Relaxed point defects in KCdB3O6 (C2/c)

Each is one defect in a periodic cell, named by the atoms that it adds and removes. Nearby atoms may have rearranged, and its site needn't be the most stable one. Unless it was free, the lattice is the bulk crystal's, which may come from another functional.

Cd in place of one O atom (B36Cd13K12O71, charge -4), loosely relaxed in r2SCAN:
132
Lattice="-10.8043 -6.6378 0.0472 -10.8043 6.6378 0.0472 -0.0544 -6.6378 -11.9344" pbc="T T T"
O -11.639 -0.196 -11.362
O -2.985 -7.816 -11.3
O -20.387 -5.726 -11.209
O -17.223 -7.531 -11.143
B -12.481 -1.286 -11.131
B -10.29 -0.228 -11.08
O -10.123 -7.514 -10.972
B -15.961 -7.703 -10.762
B -8.804 -7.661 -10.798
O -5.756 -5.714 -10.755
O -11.833 -2.498 -10.791
O -15.388 -8.981 -10.749
O -8.265 -8.949 -10.739
O -7.963 -6.577 -10.667
O -9.701 -1.407 -10.678
B -6.552 -6.732 -10.562
B -10.45 -2.582 -10.55
B -6.904 -9.163 -10.441
Cd -18.236 -5.672 -10.401
K -7.107 -3.467 -10.381
O -13.538 -10.446 -10.301
K -10.857 -10.042 -10.343
B -14.077 -9.253 -10.298
O -6.114 -8.035 -10.252
O -15.167 -6.643 -10.328
Cd -10.971 -5.571 -10.337
O -17.19 -3.735 -10.326
O -9.842 -3.717 -10.268
K -14.525 -3.548 -10.251
O -13.344 -8.126 -9.868
B -13.834 -6.827 -9.948
Cd -3.694 -5.872 -9.756
O -13.079 -5.766 -9.658
Cd -11.783 0.235 -8.606
O -17.5 -5.745 -8.205
O -10.543 -5.639 -8.066
O -6.457 -1.484 -8.045
O -10.279 -7.982 -7.814
B -16.801 -6.807 -7.844
B -9.775 -6.693 -7.77
Cd -9.117 0.804 -7.78
O -13.969 -3.838 -7.475
K -9.065 -3.459 -7.462
B -5.805 -2.602 -7.49
B -9.544 -9.098 -7.372
O -8.439 -6.497 -7.423
Cd -4.987 -5.699 -7.369
O -6.379 -3.78 -7.448
K -16.569 -3.361 -7.427
O -15.526 -6.649 -7.276
Cd -12.662 -5.58 -7.333
K -1.957 -3.454 -7.348
O -20.884 -3.648 -7.244
B -13.29 -2.775 -7.066
O -8.207 -8.833 -7.003
B -7.622 -7.554 -7.008
O -4.501 -2.361 -6.987
B -14.728 -7.727 -6.934
O -11.886 -2.805 -6.928
O -13.431 -7.56 -6.663
O -6.356 -7.411 -6.658
O -13.894 -1.565 -6.704
B -11.405 -1.467 -6.572
B -12.873 -0.585 -6.508
O -10.109 -1.271 -6.351
O -13.191 0.701 -6.181
O -11.737 -5.692 -5.194
O -8.14 0.815 -5.107
O -15.349 0.955 -5.086
B -10.448 -5.533 -4.88
B -13.959 1.047 -4.923
O -17.095 -4.36 -4.809
O -9.907 -4.252 -4.767
B -6.852 0.98 -4.848
O -2.711 -4.192 -4.66
O -9.626 -6.623 -4.621
Cd -12.558 -7.63 -4.488
O -6 -0.067 -4.506
B -15.755 -4.113 -4.449
B -8.575 -4.033 -4.354
K -19.699 -3.275 -4.446
K -5.335 -3.263 -4.405
O -0.73 -2.877 -4.4
Cd -16.184 -0.922 -4.439
O -14.927 -5.228 -4.306
O -15.275 -2.899 -4.268
Cd -9.21 -0.94 -4.335
B -12.19 2.599 -4.284
B -8.3 -6.467 -4.171
O -8.064 -2.825 -4.232
B -4.638 0.12 -4.248
O -7.803 -5.167 -4.108
K -12.559 -3.232 -4.106
O -3.881 -0.929 -3.931
O -13.418 0.111 -3.896
O -18.371 -0.892 -3.802
O -11.462 1.48 -3.83
B -12.056 0.207 -3.732
O -11.284 -0.859 -3.448
O -1.257 -0.833 -2.262
O -15.802 -0.857 -2.073
O -11.814 -5.117 -1.98
O -8.714 -0.827 -1.983
B -11.279 -6.413 -1.914
O -15.527 1.501 -1.897
O -8.434 1.533 -1.805
O -4.522 -2.807 -1.684
B -15.07 0.197 -1.724
B -7.934 0.229 -1.736
O -9.939 -6.535 -1.588
K -7.215 -3.051 -1.564
Cd -3.447 -0.899 -1.573
K -10.842 3.394 -1.643
B -11.125 -4.011 -1.461
Cd -17.97 -0.868 -1.469
B -14.802 2.629 -1.527
B -7.632 2.652 -1.521
O -8.19 3.85 -1.515
K -14.491 -3.124 -1.376
O -6.592 0.05 -1.442
O -4.398 1.007 -1.384
O -11.808 -2.876 -1.3
B -5.702 1.13 -1.276
O -6.288 2.425 -1.256
Cd -10.8 -0.967 -1.232
O -9.79 -4.139 -1.141
O -13.824 0.033 -1.081
O -13.51 2.406 -1.004
B -9.205 -5.463 -0.865
O -18.624 1.107 -0.903
B -12.987 1.118 -0.871
O -11.692 0.967 -0.571

Cd in place of one O atom (B36Cd13K12O71, charge +3, atomic moments summing to 0.5 μB), loosely relaxed in r2SCAN:
132
Lattice="-10.8043 -6.6378 0.0472 -10.8043 6.6378 0.0472 -0.0544 -6.6378 -11.9344" pbc="T T T"
O -17.239 -7.512 -11.085
O -2.819 -7.506 -11.13
O -10.011 -7.441 -11.022
O -15.348 -8.912 -10.926
O -8.165 -8.892 -10.791
B -15.94 -7.646 -10.831
B -8.697 -7.599 -10.824
B -12.329 -0.998 -10.777
O -13.433 -10.309 -10.718
O -11.768 -2.268 -10.677
B -14.009 -9.121 -10.596
O -7.848 -6.523 -10.624
Cd -3.683 -5.545 -10.646
K -10.741 -9.979 -10.462
O -11.521 0.109 -10.515
B -6.832 -9.134 -10.427
O -15.145 -6.574 -10.449
Cd -18.132 -5.622 -10.37
K -7.222 -3.39 -10.352
Cd -10.969 -5.564 -10.335
O -17.124 -3.71 -10.314
K -14.429 -3.44 -10.277
B -6.524 -6.713 -10.223
B -10.478 -2.479 -10.162
O -13.28 -8.036 -10.107
O -6.045 -8.019 -10.12
B -13.811 -6.737 -10.071
O -9.915 -3.672 -10.142
O -5.759 -5.661 -9.916
B -10.271 -0.045 -9.919
O -13.082 -5.694 -9.684
O -9.801 -1.34 -9.697
O -20.334 -5.615 -9.503
O -3.268 -5.815 -8.377
O -17.682 -5.862 -8.109
K -2.124 -3.366 -8.106
O -10.705 -5.838 -7.996
O -6.653 -1.583 -7.864
B -13.377 -0.24 -7.93
B -16.93 -6.928 -7.808
O -13.959 -1.507 -7.829
B -10.008 -6.899 -7.624
Cd -5.378 -5.809 -7.574
K -16.479 -3.426 -7.576
O -12.025 -0.129 -7.55
O -10.627 -8.155 -7.36
O -15.599 -6.757 -7.442
O -8.635 -6.818 -7.438
O -6.452 -3.913 -7.439
O -13.849 -3.815 -7.357
K -9.169 -3.595 -7.383
B -5.917 -2.708 -7.449
B -13.263 -2.635 -7.387
Cd -8.932 0.536 -7.435
Cd -12.797 -5.668 -7.331
B -14.825 -7.827 -7.03
O -4.589 -2.459 -7.034
O -11.931 -2.446 -6.969
B -11.315 -1.195 -7.002
B -7.864 -7.812 -6.86
B -9.942 -9.142 -6.712
O -13.532 -7.646 -6.736
O -6.552 -7.633 -6.663
O -19.378 -2.392 -6.49
O -10.08 -1.046 -6.512
O -21.47 -3.616 -6.229
O -2.104 -4.503 -5.797
O -15.004 0.867 -5.452
B -11.559 2.296 -5.466
O -8.184 0.826 -5.321
B -13.702 1.059 -5.219
B -6.884 0.993 -5.075
O -17.136 -4.361 -5.012
O -11.904 -5.889 -4.878
Cd -12.583 -8.219 -4.779
O -6.087 -0.113 -4.751
B -10.581 -5.693 -4.649
O -10.054 -4.4 -4.622
B -15.838 -4.068 -4.572
K -5.411 -3.423 -4.451
O -15.27 -2.893 -4.487
Cd -16.251 -0.909 -4.545
O -9.721 -6.761 -4.407
O -8.13 -2.964 -4.394
Cd -8.98 -1.015 -4.357
O -12.985 0.185 -4.405
O -11.015 1.566 -4.445
B -8.689 -4.155 -4.336
K -12.42 -2.728 -4.328
B -4.795 0.052 -4.312
O -15.132 -5.239 -4.196
B -11.645 0.359 -4.07
B -8.37 -6.57 -4.037
O -7.903 -5.259 -4.001
K -19.541 -3.388 -3.965
O -3.941 -0.892 -3.913
O -18.377 -0.956 -3.689
O -10.969 -0.622 -3.498
Cd -13.331 -5.807 -3.121
O -15.737 -0.912 -2.3
O -15.436 1.422 -2.158
O -8.436 -0.914 -2.034
O -1.334 -0.904 -1.952
B -14.975 0.128 -1.954
O -11.751 -5.227 -1.762
B -7.648 0.13 -1.792
O -8.145 1.435 -1.822
O -4.599 -2.954 -1.673
B -11.288 -6.566 -1.588
O -11.575 -2.872 -1.593
B -14.793 2.51 -1.587
B -11.021 -4.05 -1.462
K -7.221 -3.225 -1.521
K -14.35 -2.973 -1.512
O -6.269 -0.024 -1.54
Cd -17.794 -0.988 -1.397
O -13.718 -0.042 -1.369
B -7.381 2.544 -1.441
Cd -3.5 -1.241 -1.262
Cd -10.59 -0.912 -1.287
B -5.438 1.067 -1.324
O -7.966 3.718 -1.313
O -9.979 -6.712 -1.2
O -4.097 0.918 -1.193
O -6.004 2.336 -1.247
K -10.708 3.414 -1.231
B -9.17 -5.595 -0.951
O -9.737 -4.314 -0.996
B -12.934 1.05 -0.985
O -13.535 2.32 -1.008
O -18.682 0.91 -0.651
O -11.654 0.928 -0.637

Cd in place of one O atom (B36Cd13K12O71, charge +1, atomic moments summing to 0.6 μB), loosely relaxed in r2SCAN:
132
Lattice="-10.8043 -6.6378 0.0472 -10.8043 6.6378 0.0472 -0.0544 -6.6378 -11.9344" pbc="T T T"
O -9.982 -7.659 -11.208
O -17.154 -7.58 -11.085
O -2.86 -7.659 -10.973
O -8.108 -9.066 -10.873
O -15.31 -9.043 -10.855
B -8.698 -7.801 -10.87
B -15.866 -7.761 -10.789
O -11.767 -2.431 -10.727
B -12.358 -1.164 -10.692
O -13.441 -10.5 -10.568
O -9.819 -3.801 -10.579
B -13.97 -9.29 -10.524
O -7.941 -6.714 -10.453
Cd -10.808 -5.724 -10.512
K -10.734 -10.168 -10.423
B -6.802 -9.278 -10.391
O -15.049 -6.715 -10.38
Cd -18.102 -5.719 -10.366
Cd -3.769 -5.718 -10.411
B -10.413 -2.636 -10.417
O -11.546 -0.08 -10.364
O -17.046 -3.831 -10.317
K -14.369 -3.612 -10.3
K -7.162 -3.458 -10.33
O -13.192 -8.201 -10.126
B -13.691 -6.898 -10.094
B -6.62 -6.857 -10.014
B -10.197 -0.236 -10.016
O -6.108 -8.153 -9.929
O -9.689 -1.534 -9.949
O -12.924 -5.849 -9.804
O -20.244 -5.808 -9.697
O -5.893 -5.789 -9.687
O -10.362 -5.642 -8.225
O -3.35 -5.724 -8.135
O -17.685 -5.703 -8.038
K -2.015 -3.489 -7.916
B -9.681 -6.69 -7.775
O -6.627 -1.42 -7.832
O -10.281 -7.959 -7.656
B -16.937 -6.754 -7.7
O -13.875 -1.42 -7.747
B -13.389 -0.119 -7.731
O -10.085 -10.306 -7.613
Cd -12.515 -5.599 -7.551
O -13.583 -3.741 -7.546
K -16.293 -3.381 -7.491
K -9.102 -3.287 -7.523
B -13.079 -2.527 -7.459
Cd -9.017 1.082 -7.451
B -9.524 -9.127 -7.44
O -8.346 -6.584 -7.383
Cd -5.455 -5.652 -7.387
O -6.431 -3.733 -7.439
B -5.876 -2.536 -7.449
O -15.616 -6.583 -7.264
O -12.066 0.088 -7.325
B -14.771 -7.671 -7.061
O -4.536 -2.312 -7.086
B -7.595 -7.681 -6.965
O -19.006 -2.306 -6.953
O -11.755 -2.269 -7.049
B -11.22 -0.971 -7.004
O -13.449 -7.527 -6.94
O -9.942 -0.791 -6.681
O -6.32 -7.542 -6.601
O -11.517 -5.982 -5.502
Cd -11.912 -8.268 -5.381
O -8.285 1.135 -5.264
O -2.721 -4.149 -5.168
O -15.311 0.906 -5.174
B -10.327 -5.657 -4.977
O -9.898 -4.339 -4.9
O -17.129 -4.196 -4.862
B -14.045 1.188 -4.901
B -7.015 1.228 -4.89
B -12.234 2.842 -4.786
O -9.513 -6.668 -4.479
B -8.59 -4.015 -4.477
O -15.128 -2.936 -4.45
O -8.095 -2.801 -4.548
Cd -8.996 -0.843 -4.518
B -15.824 -4.05 -4.366
K -5.393 -3.227 -4.395
K -12.403 -2.746 -4.406
Cd -16.171 -1.005 -4.425
O -6.361 0.097 -4.393
O -13.172 0.258 -4.362
K -19.684 -3.054 -4.226
O -11.43 1.912 -4.17
B -11.837 0.546 -4.061
B -8.208 -6.406 -4.026
O -7.804 -5.074 -3.995
B -5.089 0.157 -3.85
Cd -13.184 -6.445 -3.665
O -15.287 -5.196 -3.744
O -11.03 -0.435 -3.701
O -18.239 -0.784 -3.616
O -4.395 -0.895 -3.443
O -8.579 -0.973 -2.188
O -15.721 -1.105 -2.122
O -8.317 1.389 -1.951
O -15.519 1.25 -1.893
O -11.94 -5.325 -1.797
O -11.671 -2.973 -1.792
O -1.482 -1.031 -1.773
B -14.996 -0.038 -1.784
B -7.848 0.078 -1.821
B -11.162 -4.17 -1.573
K -7.297 -3.289 -1.559
O -8.114 3.709 -1.583
B -11.474 -6.636 -1.522
K -14.412 -3.386 -1.489
Cd -10.685 -1.056 -1.462
B -7.589 2.499 -1.504
O -4.634 -3.093 -1.427
B -14.839 2.371 -1.418
K -10.825 3.31 -1.409
Cd -17.835 -1.052 -1.336
O -13.69 -0.181 -1.308
O -6.562 -0.1 -1.304
O -10.144 -6.775 -1.152
Cd -3.664 -1.204 -1.177
O -9.867 -4.395 -1.095
B -9.304 -5.677 -0.962
B -12.907 0.928 -0.996
B -5.751 0.972 -0.952
O -13.514 2.187 -0.992
O -6.301 2.257 -0.995
O -11.603 0.814 -0.751
O -18.814 0.826 -0.65
O -4.467 0.791 -0.636

Cd in place of one O atom (B36Cd13K12O71, charge -1, atomic moments summing to 0.6 μB), loosely relaxed in r2SCAN:
132
Lattice="-10.8043 -6.6378 0.0472 -10.8043 6.6378 0.0472 -0.0544 -6.6378 -11.9344" pbc="T T T"
O -2.767 -7.958 -11.305
O -11.466 -0.241 -11.263
O -17.106 -7.518 -11.16
O -9.734 -7.27 -11.13
B -12.247 -1.382 -11.148
O -7.998 -8.844 -10.873
O -11.576 -2.577 -10.869
O -15.273 -8.972 -10.794
B -15.831 -7.684 -10.818
B -8.465 -7.525 -10.811
B -10.125 -0.174 -10.843
O -20.351 -5.629 -10.685
Cd -18.17 -5.666 -10.586
B -10.201 -2.597 -10.541
O -9.512 -1.386 -10.517
K -10.691 -9.772 -10.434
B -6.721 -9.209 -10.417
O -15.008 -6.628 -10.429
O -7.581 -6.541 -10.375
Cd -3.408 -5.922 -10.355
Cd -10.84 -5.506 -10.363
O -17.076 -3.807 -10.412
O -13.431 -10.434 -10.33
B -13.972 -9.236 -10.336
O -9.597 -3.736 -10.258
K -14.42 -3.639 -10.299
K -6.942 -3.565 -10.288
B -13.696 -6.823 -9.985
O -5.919 -8.19 -9.886
O -13.234 -8.134 -9.872
B -6.303 -6.852 -9.893
O -12.928 -5.785 -9.663
O -5.491 -5.876 -9.471
Cd -11.795 0.745 -8.787
O -18.034 -5.814 -8.243
O -10.476 -5.607 -8.023
O -6.829 -1.496 -7.877
O -10.294 -7.966 -7.782
B -17.232 -6.796 -7.826
B -9.743 -6.683 -7.728
O -13.935 -3.862 -7.546
O -6.446 -3.784 -7.458
K -16.572 -3.514 -7.469
O -8.402 -6.555 -7.37
O -15.934 -6.518 -7.37
K -9.194 -3.267 -7.444
K -2.044 -3.092 -7.368
B -6.011 -2.542 -7.423
Cd -9.336 0.917 -7.411
O -10.176 -10.269 -7.262
B -9.588 -9.095 -7.338
Cd -12.597 -5.566 -7.338
B -13.376 -2.703 -7.262
O -14.069 -1.482 -7.318
Cd -5.327 -5.645 -7.196
O -8.246 -8.906 -6.977
B -7.628 -7.648 -6.981
O -4.728 -2.191 -6.97
B -15.057 -7.509 -6.933
O -12.022 -2.592 -6.859
B -13.211 -0.432 -6.945
O -6.344 -7.542 -6.67
B -11.656 -1.218 -6.685
O -13.766 0.807 -6.676
O -13.794 -7.271 -6.574
O -10.386 -0.934 -6.387
O -8.188 0.781 -5.32
O -11.791 -5.735 -5.163
B -14.057 1.05 -5.153
O -15.455 0.966 -5.002
B -10.49 -5.581 -4.881
O -17.172 -4.377 -4.857
O -2.738 -4.237 -4.911
B -6.927 0.973 -4.927
O -9.953 -4.293 -4.825
O -9.656 -6.659 -4.607
B -8.609 -4.062 -4.467
O -8.084 -2.851 -4.479
O -6.12 -0.077 -4.488
Cd -12.747 -7.591 -4.441
B -15.88 -4.11 -4.356
K -19.758 -3.254 -4.366
O -15.316 -2.923 -4.375
O -0.881 -2.825 -4.414
Cd -16.226 -0.955 -4.415
Cd -9.234 -0.995 -4.423
O -13.313 0.004 -4.423
B -12.271 2.612 -4.384
K -5.363 -3.24 -4.344
B -8.331 -6.485 -4.164
K -12.564 -3.179 -4.152
O -7.848 -5.176 -4.116
B -4.821 0.124 -4.013
B -12.043 0.204 -3.936
O -11.539 1.515 -3.884
O -15.179 -5.201 -3.824
O -18.39 -0.898 -3.773
O -4.04 -0.91 -3.704
O -11.28 -0.825 -3.514
O -8.588 -0.896 -2.191
O -1.368 -0.798 -2.215
O -15.685 -0.992 -2.082
O -8.247 1.449 -2.021
B -11.385 -6.393 -1.884
O -11.884 -5.081 -1.87
B -7.806 0.134 -1.88
B -14.97 0.09 -1.763
O -15.512 1.37 -1.814
O -10.011 -6.554 -1.659
K -10.828 3.43 -1.688
K -7.207 -3.127 -1.588
O -4.556 -2.931 -1.601
O -8.069 3.743 -1.555
B -11.102 -3.996 -1.454
Cd -17.837 -0.99 -1.47
Cd -3.498 -1.03 -1.468
B -14.799 2.517 -1.478
B -7.531 2.542 -1.519
K -14.404 -3.347 -1.399
O -6.512 -0.072 -1.386
B -9.177 -5.497 -1.281
O -9.732 -4.204 -1.295
Cd -10.67 -0.902 -1.329
O -13.642 -0.03 -1.32
O -11.679 -2.825 -1.228
O -18.679 0.963 -0.995
B -12.881 1.079 -0.966
O -13.473 2.341 -1.031
O -6.253 2.273 -0.988
B -5.707 0.981 -0.949
O -11.6 0.967 -0.598
O -4.452 0.783 -0.546

Cd in place of one O atom (B36Cd13K12O71, charge -3, atomic moments summing to 0.5 μB), relaxed in r2SCAN:
132
Lattice="-10.8043 -6.6378 0.0472 -10.8043 6.6378 0.0472 -0.0544 -6.6378 -11.9344" pbc="T T T"
O -2.93 -7.714 -11.267
O -17.162 -7.549 -11.203
O -11.569 -0.119 -11.229
O -20.271 -5.732 -11.115
B -12.427 -1.212 -11.089
O -10.086 -7.529 -10.993
B -10.217 -0.199 -10.945
O -15.334 -8.986 -10.758
B -15.909 -7.716 -10.791
B -8.768 -7.662 -10.812
O -11.808 -2.446 -10.796
O -8.206 -8.944 -10.745
O -7.944 -6.567 -10.672
O -5.758 -5.659 -10.678
Cd -18.061 -5.627 -10.588
B -6.539 -6.698 -10.535
B -10.438 -2.565 -10.497
O -9.669 -1.394 -10.53
K -10.804 -10.039 -10.358
B -6.85 -9.131 -10.414
K -7.144 -3.427 -10.446
O -13.475 -10.43 -10.296
B -14.024 -9.242 -10.293
O -15.144 -6.642 -10.332
Cd -10.952 -5.595 -10.337
K -14.452 -3.466 -10.251
O -6.074 -7.996 -10.246
O -17.125 -3.699 -10.236
O -9.859 -3.723 -10.247
B -13.813 -6.81 -9.937
O -13.314 -8.106 -9.845
Cd -3.678 -5.848 -9.838
O -13.069 -5.74 -9.65
Cd -11.83 0.386 -8.555
O -17.918 -5.926 -8.298
O -10.531 -5.705 -8.058
O -6.675 -1.619 -8.029
B -17.114 -6.914 -7.891
O -10.262 -8.044 -7.761
B -9.755 -6.75 -7.755
O -6.333 -3.905 -7.508
O -13.985 -3.811 -7.451
K -16.614 -3.585 -7.455
K -9.028 -3.54 -7.476
B -5.883 -2.675 -7.52
Cd -9.295 0.768 -7.509
O -15.849 -6.624 -7.357
O -8.41 -6.554 -7.442
Cd -4.911 -5.748 -7.419
B -9.494 -9.143 -7.338
Cd -12.641 -5.542 -7.334
K -1.948 -3.251 -7.308
O -20.836 -3.694 -7.172
B -7.564 -7.602 -7.06
O -8.15 -8.883 -7.025
B -14.95 -7.622 -6.976
B -13.291 -2.764 -7.033
O -4.61 -2.305 -7.034
O -11.878 -2.816 -6.926
O -6.284 -7.464 -6.763
O -13.682 -7.373 -6.646
O -13.865 -1.552 -6.63
B -11.372 -1.493 -6.598
B -12.827 -0.59 -6.474
O -10.061 -1.305 -6.412
O -13.11 0.709 -6.172
O -8.154 0.767 -5.283
O -11.757 -5.698 -5.187
O -15.314 0.935 -5.146
B -10.467 -5.546 -4.869
B -6.886 0.949 -4.912
B -13.932 1.064 -4.94
O -17.137 -4.396 -4.836
O -9.921 -4.264 -4.756
O -2.722 -4.165 -4.692
O -9.642 -6.636 -4.615
Cd -12.651 -7.578 -4.454
Cd -16.164 -0.942 -4.508
O -6.07 -0.098 -4.493
B -15.801 -4.146 -4.438
B -8.581 -4.053 -4.371
K -19.726 -3.285 -4.412
K -5.334 -3.313 -4.4
O -0.775 -2.802 -4.44
O -14.993 -5.27 -4.258
O -15.314 -2.937 -4.266
O -8.06 -2.847 -4.253
Cd -9.197 -0.972 -4.349
B -12.206 2.658 -4.307
B -8.303 -6.485 -4.212
B -4.711 0.085 -4.199
O -7.803 -5.186 -4.149
K -12.562 -3.206 -4.086
O -3.959 -0.96 -3.856
O -18.361 -0.91 -3.87
O -13.394 0.159 -3.89
O -11.455 1.556 -3.841
B -12.03 0.272 -3.741
O -11.248 -0.793 -3.478
O -1.261 -0.83 -2.214
O -15.787 -0.847 -2.138
O -11.782 -5.118 -1.984
O -8.673 -0.816 -2.026
B -11.271 -6.419 -1.872
O -15.514 1.508 -1.909
O -8.38 1.543 -1.912
B -15.055 0.199 -1.762
B -7.891 0.239 -1.78
K -7.216 -3.037 -1.584
O -4.528 -2.811 -1.591
B -7.602 2.663 -1.567
K -10.847 3.409 -1.628
O -9.941 -6.554 -1.5
B -11.101 -4.013 -1.458
Cd -17.946 -0.872 -1.546
Cd -3.457 -0.9 -1.532
B -14.798 2.625 -1.49
O -8.175 3.855 -1.547
K -14.47 -3.103 -1.39
O -11.768 -2.863 -1.353
O -6.562 0.066 -1.425
Cd -10.766 -0.958 -1.26
O -4.37 1.024 -1.296
B -5.677 1.151 -1.252
O -6.267 2.442 -1.253
O -9.786 -4.16 -1.065
O -13.821 0.022 -1.102
O -13.503 2.393 -0.981
O -18.609 1.099 -0.927
B -12.981 1.102 -0.87
B -9.191 -5.478 -0.824
O -11.686 0.949 -0.57

Cd in place of one K atom (B36Cd13K11O72, charge +1), loosely relaxed in r2SCAN:
132
Lattice="-10.8043 -6.6378 0.0472 -10.8043 6.6378 0.0472 -0.0544 -6.6378 -11.9344" pbc="T T T"
O -2.853 -7.595 -11.233
O -17.016 -7.752 -11.129
O -15.044 -9.123 -10.855
O -10.135 -7.935 -10.893
B -15.729 -7.881 -10.781
O -11.763 -2.36 -10.839
B -12.38 -1.108 -10.849
O -8.209 -9.263 -10.677
B -8.803 -7.998 -10.695
O -13.018 -10.41 -10.53
B -13.695 -9.249 -10.456
O -8.015 -6.88 -10.451
Cd -3.687 -5.61 -10.54
B -6.828 -9.43 -10.408
Cd -18.082 -5.873 -10.399
O -17.036 -3.961 -10.444
O -9.874 -3.755 -10.388
B -10.443 -2.565 -10.399
O -11.617 -0.01 -10.447
Cd -10.681 -10.301 -10.326
O -15.015 -6.796 -10.284
Cd -10.85 -5.742 -10.325
K -14.362 -3.487 -10.316
K -7.166 -3.539 -10.329
O -6.117 -8.279 -10.062
B -6.637 -6.985 -10.122
B -10.281 -0.133 -10.084
O -9.738 -1.412 -9.98
O -13.069 -8.133 -9.929
B -13.67 -6.868 -9.921
O -5.898 -5.908 -9.852
O -20.362 -5.657 -9.81
O -12.984 -5.775 -9.596
O -3.294 -5.578 -8.302
O -17.818 -5.746 -8.13
O -10.063 -10.232 -8.037
O -10.432 -5.544 -8.031
O -6.673 -1.447 -7.888
O -13.822 -1.292 -7.935
B -13.349 0.016 -7.866
O -10.297 -7.904 -7.811
B -9.546 -9.051 -7.658
B -17.048 -6.766 -7.727
B -9.733 -6.628 -7.704
O -6.373 -3.758 -7.575
Cd -5.409 -5.703 -7.507
O -13.621 -3.606 -7.493
K -16.34 -3.45 -7.503
K -9.123 -3.203 -7.453
K -1.965 -3.23 -7.477
B -5.882 -2.536 -7.491
B -13.102 -2.395 -7.456
O -12.058 0.221 -7.372
Cd -9.062 1.171 -7.413
O -8.403 -6.546 -7.294
Cd -12.57 -5.499 -7.312
O -15.775 -6.519 -7.216
O -8.255 -8.938 -7.128
B -7.634 -7.672 -7.02
O -4.594 -2.233 -7.02
O -11.815 -2.126 -6.95
B -11.258 -0.846 -6.957
B -14.898 -7.559 -6.918
O -6.34 -7.575 -6.725
O -13.614 -7.346 -6.63
O -9.98 -0.662 -6.621
O -15.307 0.859 -5.287
O -11.75 -5.685 -5.156
O -8.219 1.058 -5.216
O -2.715 -4.273 -4.96
O -17.119 -4.196 -4.872
O -9.919 -4.209 -4.859
B -14.052 1.072 -4.886
B -6.935 1.192 -4.861
B -10.472 -5.496 -4.823
O -0.865 -2.794 -4.67
Cd -12.764 -7.541 -4.462
O -15.195 -2.83 -4.482
O -8.065 -2.739 -4.498
Cd -16.276 -0.958 -4.476
B -12.214 2.652 -4.474
O -9.653 -6.542 -4.402
B -15.787 -4.006 -4.448
B -8.607 -3.941 -4.436
K -5.358 -3.236 -4.41
K -12.476 -3.078 -4.351
Cd -9.076 -0.829 -4.407
O -13.241 0.044 -4.405
O -6.195 0.109 -4.389
K -19.764 -2.997 -4.296
B -4.837 0.226 -4.055
B -8.322 -6.342 -4.015
O -15.094 -5.128 -3.985
B -11.934 0.27 -3.956
O -7.861 -5.024 -3.944
O -11.49 1.595 -3.904
O -4.098 -0.847 -3.765
O -18.347 -0.746 -3.672
O -11.151 -0.754 -3.605
O -15.769 -0.993 -2.153
O -1.446 -0.982 -2.228
O -8.599 -1.003 -1.993
O -15.476 1.359 -1.954
O -11.939 -5.268 -1.914
B -11.493 -6.587 -1.81
B -15.016 0.051 -1.808
O -8.36 1.363 -1.829
B -7.854 0.066 -1.701
K -14.432 -3.29 -1.619
O -4.514 -2.971 -1.591
O -8.166 3.706 -1.597
K -7.229 -3.367 -1.513
O -11.721 -2.962 -1.493
Cd -3.575 -1.038 -1.484
B -14.767 2.471 -1.486
B -7.625 2.505 -1.496
K -10.885 3.306 -1.494
B -11.246 -4.184 -1.38
Cd -17.862 -1.072 -1.396
O -10.199 -6.783 -1.306
Cd -10.717 -1.06 -1.324
O -13.726 -0.131 -1.285
O -6.525 -0.07 -1.279
B -5.728 1.033 -0.996
O -13.483 2.228 -0.956
O -6.307 2.304 -1.043
B -9.405 -5.738 -0.861
B -12.929 0.945 -0.904
O -10.025 -4.469 -0.704
O -4.421 0.904 -0.738
O -18.902 0.745 -0.587
O -11.649 0.778 -0.539
